Relaxed structures from a DFT study of the reaction Si-N + H2O → Si-OH + H-N of one molecule with one Si-N bond in hydrogenated amorphous silicon nitride (SiN:H) with 20% H (modelled as Si44N62H26)

They can include metastable forms, forms that only their symmetry keeps from distorting, and reference structures, such as a clean host or a free molecule. Many lattices were held, and may come from another functional. Learned potentials proposed many of the starting structures, and made any amorphous part.

A cell of the film with the gas or its products, at a minimum along the reaction's path (28 H, 62 N, 1 O and 44 Si atoms), relaxed in r2SCAN+rVV10:
135
Lattice="11.0568 -0.1076 -0.2274 -0.1073 10.9765 0.3192 -0.229 0.3193 11.3428" pbc="T T T"
Si 2.981 9.122 0.356
N 1.777 1.246 0.547
H 2.889 6.789 0.514
N 5.512 1.537 0.773
N 3.551 7.518 0.803
N 4.288 10.094 0.835
N 8.574 0.889 1.048
Si 4.696 3.02 0.98
N 6.059 4.124 1.017
N 8.853 4.007 1.058
Si 0.661 10.877 1.209
H 1.273 4.505 1.322
N 0.755 3.631 1.438
N 1.73 9.542 1.472
Si 6.922 0.973 1.598
Si 1.898 2.382 1.816
Si 10.315 3.933 1.943
H 10.062 8.862 1.939
N 10.922 0.151 2.144
N 3.383 3.218 2.058
Si 7.424 3.738 2.07
N 10.677 8.066 2.094
H 6.536 6.48 2.327
H 5.059 5.27 2.4
H 7.255 9.66 2.389
N 6.521 10.355 2.367
Si 9.503 1.066 2.519
Si 3.821 7.197 2.546
Si 4.867 10.006 2.494
N 7.032 2.16 2.843
N 10.634 5.382 2.773
Si 1.228 8.603 2.794
N 4.25 5.587 2.946
N 9.899 2.698 3.087
N 2.22 7.254 3.084
N 4.461 0.267 3.245
Si 10.105 6.947 3.199
N 1.949 1.485 3.3
N 4.817 8.437 3.278
Si 3.425 4.194 3.509
N 7.818 4.616 3.504
Si 7.199 6.201 3.612
N 8.525 7.311 3.678
Si 0.906 0.204 3.753
N 8.745 0.395 3.943
H 5.155 0.09 3.995
Si 3.47 1.391 4.059
H 2.178 7.028 4.074
Si 9.087 3.624 4.332
N 1.241 9.519 4.27
Si 7.375 1.45 4.422
N 1.926 4.518 4.383
N 4.212 2.992 4.535
Si 0.425 5.356 4.504
N 0.209 7.04 4.885
Si 5.6 8.277 4.902
N 6.111 6.624 4.957
H 1.864 3.746 5.054
N 10.277 4.466 5.252
Si 8.518 7.984 5.272
N 0.294 0.482 5.372
N 8.148 2.646 5.355
N 7.13 9.021 5.382
N 6.15 0.638 5.517
N 9.888 8.995 5.49
Si 9.624 10.708 5.541
N 3.133 0.611 5.579
Si 0.487 8.606 5.608
H 3.619 8.821 5.993
Si 4.705 3.727 6.068
H 3.788 4.871 6.115
N 4.624 8.848 6.18
N 8.413 6.516 6.257
Si 4.592 0.904 6.458
N 6.277 4.378 6.48
Si 6.726 6.083 6.516
Si 7.047 10.298 6.538
Si 9.655 5.357 6.602
Si 1.556 10.996 6.683
Si 7.569 3.287 6.829
N 8.638 10.904 6.908
N 1.395 9.206 7.084
N 4.446 2.454 7.232
H 0.836 5.507 7.546
N 8.763 4.26 7.561
N -0.04 5.998 7.707
N 7.339 1.936 7.833
N 1.632 0.814 7.885
H 4.017 5.361 7.886
Si 8.767 0.915 7.97
H 10.028 1.71 7.963
Si 4.855 9.078 7.967
N 6.494 9.767 8.021
N 6.196 6.846 8.066
N 4.149 10.788 8.136
H 9.356 3.72 8.187
H 0.706 0.979 8.28
N 3.556 7.878 8.392
H 9.277 8.154 8.475
Si 4.531 6.492 8.643
Si 1.968 8.498 8.709
H 4.873 11.109 8.818
Si 2.841 0.23 8.914
Si 4.081 2.858 8.901
H 2.948 3.799 8.944
N 9.125 7.24 8.908
Si 10.583 6.373 9.067
Si 6.778 2.237 9.42
Si 7.482 7.06 9.394
N 5.565 3.463 9.578
N 0.883 7.498 9.665
Si 6.879 10.081 9.725
N 3.59 1.433 9.836
O 5.143 9.255 9.811
N 8.492 11.105 9.822
N 6.179 0.623 9.965
N 2.294 9.747 10.009
N 8.165 2.841 10.222
N 10.19 5.08 10.166
N 7.404 5.544 10.236
N 4.684 6.027 10.279
N 7.372 8.528 10.394
H 5.029 8.57 10.486
Si 5.878 4.867 10.634
H 0.735 7.988 10.55
Si 8.649 4.457 10.689
H -0.083 4.634 10.745
Si 8.906 1.363 10.763
H 10.328 1.738 10.794
H 8.293 8.564 10.837
Si 4.763 0.756 10.944
H 1.564 1.958 10.954
H 4.333 6.641 11.02
H 3.727 3.649 11.094
H 10.584 10.631 11.258

A cell of the film after the reaction (28 H, 62 N, 1 O and 44 Si atoms), relaxed in r2SCAN+rVV10:
135
Lattice="11.0568 -0.1076 -0.2274 -0.1073 10.9765 0.3192 -0.229 0.3193 11.3428" pbc="T T T"
Si 2.981 9.113 0.351
H 2.897 6.782 0.513
N 1.785 1.241 0.568
N 5.511 1.536 0.772
N 3.559 7.513 0.801
N 4.281 10.095 0.835
N 8.572 0.889 1.046
Si 4.694 3.019 0.984
N 6.055 4.124 1.017
N 8.847 4.011 1.059
Si 0.669 10.879 1.196
H 1.264 4.5 1.298
N 0.747 3.631 1.451
N 1.721 9.525 1.452
Si 6.921 0.973 1.599
Si 1.892 2.386 1.821
Si 10.309 3.939 1.944
H 10.052 8.87 1.94
N 10.935 0.175 2.131
N 3.381 3.221 2.059
Si 7.42 3.74 2.07
N 10.666 8.074 2.097
H 6.53 6.483 2.328
H 5.054 5.273 2.402
H 7.246 9.661 2.402
N 6.513 10.357 2.368
Si 9.505 1.072 2.514
Si 3.818 7.199 2.547
Si 4.859 10.011 2.497
N 7.027 2.162 2.842
N 10.625 5.389 2.773
Si 1.221 8.605 2.787
N 4.246 5.59 2.949
N 9.893 2.703 3.087
N 2.214 7.257 3.079
N 4.449 0.273 3.243
Si 10.098 6.952 3.2
N 1.937 1.513 3.324
N 4.811 8.441 3.281
Si 3.421 4.197 3.51
N 7.811 4.618 3.505
Si 7.193 6.203 3.613
N 8.517 7.313 3.68
Si 0.906 0.216 3.751
N 8.746 0.397 3.938
H 5.143 0.095 3.994
Si 3.464 1.4 4.064
H 2.17 7.031 4.069
Si 9.082 3.627 4.332
N 1.236 9.527 4.261
Si 7.374 1.451 4.42
N 1.923 4.526 4.385
N 4.21 2.997 4.539
Si 0.42 5.362 4.502
N 0.205 7.046 4.883
Si 5.596 8.28 4.904
H 1.852 3.746 5.047
N 6.105 6.627 4.959
N 10.272 4.47 5.25
Si 8.515 7.986 5.273
N 0.291 0.483 5.372
N 8.144 2.648 5.354
N 7.127 9.024 5.382
N 6.147 0.64 5.516
N 9.884 8.998 5.489
Si 9.621 10.71 5.539
N 3.132 0.611 5.581
Si 0.484 8.612 5.603
H 3.617 8.824 5.998
Si 4.701 3.73 6.071
H 3.781 4.872 6.123
N 4.622 8.852 6.182
N 8.409 6.519 6.259
Si 4.591 0.905 6.458
N 6.273 4.38 6.481
Si 6.722 6.085 6.516
Si 7.044 10.3 6.538
Si 9.652 5.359 6.602
Si 1.553 10.997 6.681
Si 7.566 3.289 6.828
N 8.635 10.908 6.905
N 1.394 9.207 7.08
N 4.443 2.454 7.236
H 0.833 5.503 7.544
N 8.759 4.261 7.561
N -0.042 5.996 7.707
N 7.336 1.938 7.832
N 1.633 0.814 7.884
H 4.014 5.359 7.889
Si 8.764 0.918 7.968
H 10.026 1.712 7.961
Si 4.857 9.075 7.97
N 6.495 9.767 8.021
N 6.191 6.85 8.066
N 4.153 10.79 8.138
H 9.354 3.721 8.185
H 0.712 0.986 8.286
N 3.553 7.877 8.39
H 9.28 8.154 8.484
Si 4.527 6.492 8.645
Si 1.965 8.495 8.704
H 4.878 11.112 8.82
Si 2.843 0.223 8.906
Si 4.076 2.861 8.902
H 2.942 3.798 8.948
N 9.125 7.238 8.91
Si 10.583 6.369 9.067
Si 6.776 2.239 9.419
Si 7.481 7.06 9.394
N 5.561 3.462 9.58
N 0.882 7.498 9.663
Si 6.884 10.084 9.722
N 3.575 1.431 9.845
O 5.139 9.253 9.811
N 8.488 11.107 9.82
N 6.172 0.623 9.958
N 2.295 9.745 10.005
N 8.161 2.841 10.223
N 10.19 5.075 10.165
N 7.401 5.544 10.236
N 4.68 6.025 10.28
N 7.372 8.53 10.391
H 0.734 7.99 10.547
H 5.03 8.564 10.482
Si 5.875 4.867 10.634
Si 8.646 4.457 10.69
H -0.087 4.609 10.719
Si 8.91 1.366 10.763
H 10.332 1.741 10.793
H 8.292 8.566 10.837
Si 4.765 0.752 10.945
H 1.966 1.767 11.001
H 4.337 6.643 11.022
H 3.721 3.638 11.097
H 10.58 10.631 11.255

A cell of the film with the gas or its products, at a minimum along the reaction's path (28 H, 62 N, 1 O and 44 Si atoms), relaxed in r2SCAN+rVV10:
135
Lattice="10.9457 0.0126 0.1342 0.0137 10.8447 -0.291 0.1327 -0.2902 11.6509" pbc="T T T"
Si 2.067 7.432 -0.048
N 9.918 9.234 -0.004
Si 4.795 0.769 0.092
N 4.511 4.056 0.244
N 3.553 6.459 0.214
N 9.453 6.473 0.29
N 6.507 6.561 0.417
N 0.951 3.194 0.456
Si 6.149 3.364 0.528
H 1.941 2.944 0.6
Si 7.97 5.68 0.771
H 8.025 0.044 0.969
Si 0.105 1.766 1.002
Si 10.17 7.894 1.073
N 1.212 0.424 1.243
N 5.044 8.715 1.226
N 0.962 7.557 1.26
Si 3.819 5.25 1.413
N 4.687 0.605 1.804
H 1.728 4.392 1.78
Si 5.884 7.352 1.828
H 3.239 2.664 1.95
N 5.876 3.224 2.315
N 2.478 4.827 2.338
H 9.414 7.991 2.315
Si 4.425 9.935 2.304
H 9.108 2.146 2.403
H 7.602 8.715 2.449
N 7.804 5.303 2.466
N 5.064 5.91 2.541
Si 1.496 10.681 2.521
N 10.111 2.078 2.594
Si 4.443 2.158 2.58
N 2.781 9.544 2.587
Si 1.572 8.229 2.752
H 8.653 5.021 2.954
N 6.97 8.089 2.956
N 0.371 9.448 2.977
Si 6.291 4.741 3.113
N 1.278 1.165 3.841
H 0.367 5.112 3.759
Si 1.873 5.215 3.912
N 1.892 7.056 3.933
N 5.204 10.123 3.86
H 4.215 5.838 3.963
Si 10.507 1.465 4.173
N 4.005 1.868 4.233
H 9.512 7.407 4.272
Si 6.269 8.859 4.322
N 9.329 0.162 4.44
Si 10.37 9.614 4.47
O 3.587 5.524 4.715
H 2.212 7.49 4.799
Si 2.357 2.064 4.897
N 6.305 4.681 4.873
N 9.673 8.149 4.947
Si 5.181 0.831 4.97
N 6.744 1.56 4.978
N 1.935 3.736 4.999
H 3.939 4.704 5.106
N 5.582 7.504 5.13
H 4.572 7.477 5.234
N 7.366 9.563 5.417
Si 7.956 0.349 5.502
H 8.925 4.275 5.461
H 1.074 3.727 5.551
Si 6.817 3.189 5.688
N 10.696 1.978 5.845
N 0.298 10.005 5.756
N 8.472 3.461 5.86
Si 6.389 6.2 5.907
H 3.148 9.56 5.979
Si 8.458 8.35 6.125
H 0.339 9.244 6.427
N 2.152 1.204 6.473
N 7.951 6.739 6.498
N 4.758 0.786 6.604
Si 0.513 0.72 6.685
Si 9.396 2.412 6.825
H 5.634 8.91 6.916
Si 3.285 0.015 6.959
H 9.979 5.225 6.991
N 8.449 0.93 7.061
H 2.977 6.486 7.23
N 6.096 3.196 7.301
N 5.619 5.938 7.41
N 8.945 9.059 7.59
Si 8.922 5.905 7.774
Si 5.275 1.816 7.912
N 5.281 8.741 7.853
H 9.919 3.058 8.018
H 1.067 5.335 7.998
N 3.155 6.7 8.216
Si 9.024 -0.148 8.329
Si 6.277 4.643 8.31
N 10.628 0.508 8.379
Si 4.824 7.18 8.373
H 8.606 8.539 8.402
H 7.798 2.408 8.479
N 3.389 -0.153 8.668
N 6.104 0.604 8.803
N 7.946 4.872 8.763
H 10.347 7.543 8.751
Si 5.056 10.135 8.806
N 9.745 6.771 9.03
N 4.119 2.43 9.086
Si 2 5.751 9.065
H 1.546 9.581 9.197
N 8.03 2.346 9.464
Si 2.975 1.261 9.581
N 1.389 1.942 9.581
N 5.363 4.74 9.737
N 8.386 10.575 9.716
Si 0.258 0.697 9.822
Si 8.613 3.8 10.045
N 2.429 4.346 10.01
N 5.142 7.36 10.05
N 1.103 10.101 9.951
Si 7.186 1 10.057
Si 4.054 3.755 10.17
N 10.376 4.205 10.199
N 1.121 6.596 10.322
Si 1.004 3.397 10.427
Si 10.428 5.969 10.425
N 5.318 9.933 10.516
Si 5.308 5.966 10.964
H 10.865 9.005 11.008
N 3.318 0.769 11.195
Si 4.653 8.539 11.203
N 2.929 8.711 11.288
Si 2.205 10.286 11.267
Si 9.183 10.39 11.269
N 10.24 0.958 11.415
N 6.264 1.531 11.434
N 7.785 3.896 11.603

A cell of the film with the gas or its products, at a minimum along the reaction's path (28 H, 62 N, 1 O and 44 Si atoms), relaxed in r2SCAN+rVV10:
135
Lattice="10.9457 0.0126 0.1342 0.0137 10.8447 -0.291 0.1327 -0.2902 11.6509" pbc="T T T"
Si 2.101 7.432 -0.05
N 9.942 9.213 -0.01
Si 4.793 0.783 0.079
N 4.523 4.031 0.244
N 3.608 6.48 0.175
N 9.481 6.451 0.322
N 1.012 3.107 0.428
N 6.556 6.573 0.403
H 1.983 2.748 0.459
Si 6.16 3.363 0.543
Si 7.987 5.67 0.799
H 8.044 0.018 0.955
Si 0.126 1.712 0.994
Si 10.2 7.881 1.082
N 1.224 0.357 1.246
N 5.085 8.732 1.201
N 0.999 7.546 1.268
Si 3.855 5.265 1.379
H 1.82 4.207 1.517
N 4.668 0.606 1.79
Si 5.902 7.348 1.809
H 3.226 2.664 1.96
N 2.432 4.782 2.134
N 5.867 3.231 2.327
H 9.445 8.001 2.323
Si 4.455 9.929 2.293
H 9.132 2.179 2.371
H 7.529 8.804 2.384
N 7.776 5.307 2.489
N 5.061 5.925 2.498
Si 1.523 10.614 2.526
N 10.128 2.062 2.571
Si 4.443 2.165 2.568
N 2.821 9.48 2.614
Si 1.62 8.156 2.778
N 6.988 8.119 2.922
H 8.608 5.02 3.002
N 0.425 9.378 3.034
Si 6.234 4.773 3.132
H 0.121 5.011 3.316
Si 1.587 5.125 3.55
N 1.28 1.13 3.813
N 5.237 10.136 3.843
N 1.913 6.844 3.866
Si 10.508 1.443 4.149
N 4.001 1.862 4.216
H 9.442 7.474 4.249
Si 6.283 8.849 4.311
N 9.35 0.135 4.433
Si 10.399 9.599 4.503
Si 2.348 2.075 4.816
N 1.899 3.812 4.765
H 2.31 7.071 4.777
H 4.693 7.142 4.751
N 6.302 4.7 4.886
Si 5.195 0.842 4.955
N 6.759 1.571 4.969
N 9.697 8.135 4.981
N 5.585 7.492 5.112
N 7.372 9.553 5.415
Si 7.963 0.342 5.49
H 1.162 3.883 5.478
H 8.907 4.325 5.485
H 3.029 4.791 5.561
Si 6.818 3.209 5.678
N 10.704 2.004 5.803
N 8.476 3.48 5.839
N 0.334 10.03 5.772
O 3.458 5.627 5.876
Si 6.396 6.209 5.908
H 3.135 9.644 5.926
Si 8.462 8.355 6.142
N 2.158 1.296 6.436
H 4.151 5.379 6.522
N 7.95 6.752 6.529
H 0.362 9.293 6.471
N 4.772 0.825 6.591
Si 0.525 0.763 6.669
Si 9.402 2.43 6.794
H 5.422 8.904 6.836
Si 3.285 0.084 6.927
N 8.468 0.939 7.039
H 9.988 5.251 6.998
N 6.118 3.217 7.305
H 2.932 6.669 7.342
N 5.639 5.95 7.436
N 8.975 9.072 7.593
Si 8.934 5.922 7.797
N 5.288 8.76 7.833
Si 5.295 1.839 7.909
H 9.931 3.068 7.99
H 1.121 5.369 8.007
Si 9.039 -0.13 8.318
Si 6.308 4.651 8.327
N 3.171 6.792 8.339
N 10.639 0.536 8.364
Si 4.848 7.215 8.398
H 8.615 8.568 8.407
H 7.828 2.414 8.486
N 3.394 -0.116 8.632
N 6.121 0.623 8.791
N 7.972 4.873 8.782
H 10.362 7.548 8.788
Si 5.062 10.158 8.775
N 4.139 2.451 9.086
Si 2.03 5.774 9.101
N 9.76 6.773 9.059
H 1.58 9.583 9.168
N 8.056 2.344 9.471
Si 2.989 1.281 9.566
N 1.402 1.946 9.551
N 5.386 4.754 9.747
N 8.397 10.574 9.705
Si 0.28 0.692 9.805
N 1.123 10.091 9.923
N 2.446 4.348 10.025
N 5.254 7.402 10.047
Si 7.197 1.001 10.058
Si 8.632 3.796 10.064
Si 4.078 3.768 10.183
N 10.397 4.197 10.217
Si 1.023 3.388 10.418
N 1.127 6.591 10.353
Si 10.444 5.961 10.45
N 5.313 9.961 10.486
Si 5.37 6.002 10.947
H 10.884 8.977 10.997
N 3.309 0.778 11.184
Si 4.69 8.553 11.188
Si 2.22 10.268 11.245
N 2.96 8.708 11.274
Si 9.2 10.365 11.252
N 10.265 0.925 11.404
N 6.277 1.531 11.438
N 7.808 3.885 11.624

A cell of the film after the reaction (28 H, 62 N, 1 O and 44 Si atoms), relaxed in r2SCAN+rVV10:
135
Lattice="10.9457 0.0126 0.1342 0.0137 10.8447 -0.291 0.1327 -0.2902 11.6509" pbc="T T T"
Si 2.075 7.473 -0.034
N 9.909 9.24 0.022
Si 4.778 0.807 0.123
N 3.556 6.511 0.186
N 4.537 4.118 0.282
N 9.465 6.467 0.384
N 6.551 6.611 0.388
N 0.941 3.167 0.467
Si 6.195 3.361 0.53
H 1.929 2.905 0.618
Si 7.948 5.681 0.851
H 8.001 0.05 0.969
Si 0.085 1.751 1.023
Si 10.178 7.912 1.121
N 5.07 8.774 1.201
N 1.189 0.398 1.277
N 0.984 7.6 1.29
Si 3.789 5.328 1.421
H 1.625 4.483 1.494
N 4.68 0.657 1.822
Si 5.909 7.405 1.785
H 3.224 2.638 1.916
N 2.295 4.938 2.141
N 6.059 3.131 2.231
Si 4.458 9.987 2.297
H 9.071 2.181 2.391
H 9.446 8.047 2.372
H 7.519 8.871 2.367
N 7.665 5.311 2.543
N 5.027 6.043 2.483
N 10.071 2.093 2.594
N 2.819 9.523 2.628
Si 1.525 10.666 2.554
Si 4.448 2.309 2.652
Si 1.621 8.2 2.799
N 7.014 8.153 2.899
H 8.449 4.797 2.953
Si 6.034 4.704 3.073
N 0.437 9.42 3.08
O 4.423 3.933 3.548
H 0.095 4.964 3.542
Si 1.565 5.165 3.647
N 1.232 1.185 3.836
N 5.262 10.111 3.852
N 1.879 6.893 3.96
Si 10.47 1.485 4.168
N 3.895 1.641 4.21
H 3.696 4.105 4.205
H 9.438 7.516 4.271
Si 6.322 8.859 4.3
N 9.331 0.162 4.454
Si 10.398 9.64 4.53
H 4.841 7.099 4.556
N 2.123 3.887 4.839
Si 2.333 2.054 4.859
H 1.79 7.245 4.915
Si 5.147 0.79 4.977
N 6.712 1.565 5.006
N 6.229 4.737 5.009
N 9.72 8.16 5.01
N 5.605 7.504 5.11
H 5.226 4.657 5.225
N 7.38 9.562 5.439
Si 7.947 0.357 5.508
H 8.864 4.376 5.49
N 10.69 2.05 5.819
Si 6.822 3.151 5.757
N 8.456 3.508 5.814
H 1.773 4.116 5.777
N 0.308 10.071 5.815
Si 6.433 6.335 6.025
H 3.083 9.667 5.95
Si 8.494 8.405 6.172
N 2.124 1.326 6.486
H 0.28 9.357 6.537
N 4.737 0.823 6.619
N 7.977 6.811 6.584
Si 0.494 0.81 6.702
Si 9.39 2.475 6.799
H 5.301 8.93 6.845
Si 3.244 0.102 6.962
N 8.453 0.982 7.047
H 9.978 5.292 7.034
N 6.086 3.218 7.336
H 2.893 6.642 7.288
N 5.616 5.98 7.457
N 8.995 9.118 7.622
N 5.226 8.765 7.845
Si 5.257 1.833 7.939
Si 8.932 5.952 7.853
H 9.891 3.136 7.992
H 1.066 5.35 8.038
Si 9.021 -0.077 8.345
Si 6.277 4.671 8.345
N 3.134 6.728 8.277
N 10.61 0.596 8.393
Si 4.798 7.216 8.412
H 8.609 8.623 8.429
H 7.805 2.447 8.493
N 3.362 -0.099 8.664
N 6.111 0.616 8.78
N 7.948 4.886 8.78
Si 5.032 10.169 8.798
H 10.313 7.597 8.871
N 4.117 2.461 9.118
Si 1.989 5.764 9.121
N 9.727 6.804 9.121
H 1.551 9.618 9.203
N 8.046 2.36 9.473
Si 2.966 1.296 9.608
N 1.381 1.97 9.589
N 8.377 10.598 9.721
Si 0.251 0.725 9.839
N 5.357 4.766 9.756
N 1.087 10.123 9.957
Si 7.17 1.017 10.053
Si 8.619 3.816 10.073
N 2.425 4.359 10.053
N 5.175 7.4 10.06
Si 4.063 3.779 10.224
N 10.378 4.226 10.226
N 1.107 6.611 10.368
Si 0.999 3.407 10.45
Si 10.419 5.981 10.505
N 5.29 9.982 10.501
Si 5.326 5.998 10.98
H 10.86 9.017 11.041
N 3.29 0.799 11.216
Si 4.657 8.581 11.2
N 2.927 8.745 11.287
Si 2.193 10.309 11.28
Si 9.167 10.395 11.278
N 10.23 0.958 11.431
N 6.232 1.562 11.387
N 7.813 3.917 11.619

A cell of the film with the gas or its products, at a minimum along the reaction's path (28 H, 62 N, 1 O and 44 Si atoms), relaxed in r2SCAN+rVV10:
135
Lattice="10.9457 0.0126 0.1342 0.0137 10.8447 -0.291 0.1327 -0.2902 11.6509" pbc="T T T"
N 7.574 4.15 0.034
Si 2.008 7.4 -0.009
Si 4.708 0.752 0.146
N 9.854 9.188 0.058
N 3.533 6.461 0.219
N 4.41 3.982 0.319
N 9.396 6.424 0.387
N 0.897 3.103 0.51
N 6.458 6.547 0.452
H 1.882 2.801 0.595
Si 6.061 3.335 0.607
Si 7.895 5.646 0.855
H 7.954 -0.009 1.024
Si 0.033 1.692 1.071
Si 10.118 7.853 1.142
N 1.132 0.336 1.328
N 0.922 7.539 1.327
N 4.998 8.706 1.257
Si 3.75 5.248 1.423
H 1.633 4.349 1.546
N 4.577 0.585 1.856
Si 5.806 7.316 1.859
H 3.135 2.692 2.106
N 2.278 4.889 2.157
N 5.784 3.197 2.394
H 9.38 7.984 2.394
H 7.451 8.747 2.448
Si 4.376 9.902 2.353
H 9.036 2.131 2.454
N 7.681 5.279 2.548
N 10.035 2.033 2.65
N 4.961 5.89 2.556
Si 1.45 10.603 2.608
Si 4.363 2.132 2.651
N 2.743 9.459 2.676
Si 1.543 8.132 2.84
N 6.899 8.066 2.981
H 8.512 4.979 3.054
N 0.366 9.358 3.137
Si 6.142 4.739 3.189
H 0.116 4.777 3.605
Si 1.566 5.083 3.681
N 1.207 1.14 3.886
N 5.166 10.087 3.9
N 1.816 6.821 3.987
Si 10.428 1.431 4.229
N 3.942 1.777 4.293
H 9.364 7.467 4.319
Si 6.202 8.802 4.369
N 9.281 0.109 4.511
Si 10.328 9.578 4.595
H 4.619 7.118 4.681
N 2.212 3.847 4.798
Si 2.298 2.047 4.896
H 3.204 4.091 4.94
N 6.163 4.66 4.949
H 1.711 7.155 4.948
Si 5.128 0.776 5.032
N 6.679 1.526 5.039
N 9.629 8.107 5.067
N 5.462 7.452 5.159
N 7.289 9.514 5.471
Si 7.886 0.309 5.556
H 8.796 4.322 5.567
Si 6.719 3.171 5.742
N 10.643 2.004 5.873
N 8.381 3.448 5.867
N 0.265 10.012 5.863
Si 6.262 6.173 5.981
H 3.043 9.605 5.994
Si 8.37 8.32 6.212
N 2.089 1.269 6.518
H 2.261 4.163 6.596
N 7.832 6.725 6.583
H 0.218 9.307 6.594
Si 0.447 0.756 6.747
N 4.696 0.768 6.668
Si 9.317 2.421 6.844
H 5.357 8.908 6.893
Si 3.203 0.037 7.004
N 8.395 0.917 7.096
H 9.867 5.235 7.067
H 2.83 6.691 7.346
N 6.03 3.176 7.372
O 2.815 4.233 7.403
N 5.514 5.927 7.493
N 8.885 9.053 7.655
H 2.825 3.345 7.799
Si 8.812 5.9 7.869
N 5.204 8.739 7.882
Si 5.214 1.799 7.978
H 9.823 3.065 8.045
H 0.85 5.452 8.127
N 3.029 6.83 8.343
Si 8.954 -0.147 8.384
N 10.553 0.523 8.437
Si 6.177 4.629 8.377
Si 4.726 7.192 8.423
H 8.552 8.546 8.478
H 7.727 2.396 8.55
N 3.305 -0.155 8.71
N 7.849 4.848 8.844
H 10.267 7.503 8.841
Si 4.98 10.123 8.843
N 6.039 0.591 8.864
Si 1.929 5.713 9.087
N 9.639 6.756 9.132
N 4.038 2.408 9.158
H 1.483 9.551 9.25
N 7.972 2.315 9.531
N 1.316 1.924 9.631
Si 2.896 1.233 9.653
N 5.276 4.718 9.814
N 8.316 10.549 9.773
Si 0.188 0.673 9.881
N 1.031 10.072 9.999
Si 7.115 0.976 10.127
Si 8.528 3.776 10.122
N 2.34 4.329 10.11
N 5.132 7.378 10.078
Si 3.969 3.738 10.261
N 10.294 4.171 10.279
N 1.05 6.555 10.4
Si 0.923 3.37 10.496
Si 10.364 5.938 10.505
N 5.23 9.929 10.554
Si 5.274 5.988 10.985
H 10.792 8.95 11.06
Si 4.59 8.523 11.242
N 3.22 0.742 11.265
N 2.865 8.682 11.338
Si 2.125 10.24 11.326
Si 9.113 10.34 11.323
N 10.175 0.904 11.48
N 6.188 1.504 11.502

A cell of the film with the gas or its products, at a minimum along the reaction's path (28 H, 62 N, 1 O and 44 Si atoms), relaxed in r2SCAN+rVV10:
135
Lattice="10.9457 0.0126 0.1342 0.0137 10.8447 -0.291 0.1327 -0.2902 11.6509" pbc="T T T"
N 7.6 4.163 0.019
Si 2.068 7.391 0.014
N 9.915 9.176 0.078
Si 4.857 0.677 0.161
N 0.858 3.245 0.228
N 3.552 6.42 0.223
N 4.478 4.001 0.264
H 1.865 3.072 0.373
N 9.452 6.421 0.391
N 6.508 6.535 0.437
Si 6.101 3.318 0.587
Si 7.942 5.649 0.853
H 8.025 0.014 0.998
Si 0.154 1.793 0.954
Si 10.183 7.851 1.174
N 1.237 0.409 1.29
N 0.982 7.513 1.347
N 5.047 8.677 1.253
Si 3.793 5.21 1.424
H 1.665 4.354 1.575
Si 5.854 7.295 1.848
N 4.722 0.553 1.868
H 3.207 2.594 1.986
N 2.369 4.762 2.222
Si 4.436 9.885 2.342
H 9.235 2.389 2.402
N 5.825 3.195 2.361
H 9.432 7.946 2.419
H 7.506 8.723 2.431
N 7.733 5.264 2.531
N 5.009 5.874 2.533
Si 4.421 2.107 2.619
N 10.205 2.127 2.595
N 2.795 9.484 2.639
Si 1.511 10.643 2.571
Si 1.619 8.158 2.837
N 6.948 8.049 2.967
H 8.56 5.037 3.079
N 0.421 9.382 3.086
Si 6.185 4.73 3.162
H 0.166 5.012 3.568
Si 1.647 5.105 3.721
N 1.289 1.138 3.896
N 5.19 10.074 3.897
N 1.978 6.858 3.964
Si 10.517 1.477 4.184
N 3.986 1.807 4.266
H 9.454 7.477 4.295
Si 6.239 8.8 4.341
N 9.346 0.152 4.45
Si 10.386 9.614 4.548
H 4.638 7.133 4.65
Si 2.362 2.087 4.911
N 2.049 3.849 4.927
N 6.21 4.668 4.91
H 2.082 7.202 4.92
Si 5.16 0.777 5.001
N 6.714 1.515 4.984
N 9.692 8.138 5.033
N 5.486 7.457 5.126
N 7.343 9.523 5.411
Si 7.936 0.314 5.488
H 8.817 4.332 5.518
Si 6.756 3.164 5.666
N 8.431 3.409 5.688
H 1.473 4.019 5.761
N 0.303 10.038 5.829
N 10.7 2.012 5.864
Si 6.286 6.17 5.924
H 3.075 9.611 5.981
Si 8.419 8.346 6.157
N 2.153 1.281 6.542
N 7.849 6.761 6.54
H 0.304 9.304 6.533
N 4.76 0.753 6.641
Si 0.5 0.771 6.737
Si 9.318 2.414 6.743
H 5.501 8.879 6.881
Si 3.273 0.031 7.01
N 8.441 0.905 7.04
H 9.871 5.26 7.081
N 6.082 3.16 7.303
N 5.519 5.895 7.423
H 2.795 6.992 7.37
N 8.909 9.066 7.621
H 1.467 3.014 7.832
Si 8.807 5.971 7.838
Si 5.306 1.771 7.947
N 5.406 8.691 7.875
H 9.591 3.069 7.982
H 1.04 5.702 7.993
Si 9.02 -0.134 8.349
O 0.738 3.466 8.288
Si 6.195 4.611 8.298
N 3.131 6.905 8.33
N 10.618 0.529 8.432
Si 4.834 7.18 8.402
H 8.418 8.629 8.404
N 3.472 10.594 8.41
H 7.866 2.32 8.506
N 6.145 0.558 8.827
N 7.838 4.896 8.774
Si 5.133 10.068 8.828
H 10.128 7.68 8.854
H 10.316 4.292 9.053
Si 2 5.854 9.092
N 9.637 6.827 9.112
N 4.168 2.349 9.159
H 1.571 9.392 9.291
N 7.95 2.351 9.514
Si 3.102 1.118 9.674
N 1.543 1.686 9.707
N 8.399 10.559 9.749
N 5.361 4.695 9.767
Si 0.316 0.563 9.867
N 2.482 4.375 9.911
Si 1.063 3.311 10.021
N 1.106 9.943 10.013
Si 7.187 0.966 10.111
Si 8.403 3.84 10.076
N 10.189 4.298 10.085
N 5.181 7.321 10.073
Si 4.05 3.723 10.182
N 1.083 6.575 10.41
Si 10.363 6.058 10.492
N 5.388 9.864 10.546
Si 5.314 5.927 10.982
H 10.889 8.972 11.119
Si 4.672 8.487 11.229
N 3.389 0.643 11.279
N 2.949 8.653 11.348
Si 2.222 10.218 11.323
Si 9.195 10.345 11.312
N 10.278 0.869 11.433
N 6.28 1.48 11.5
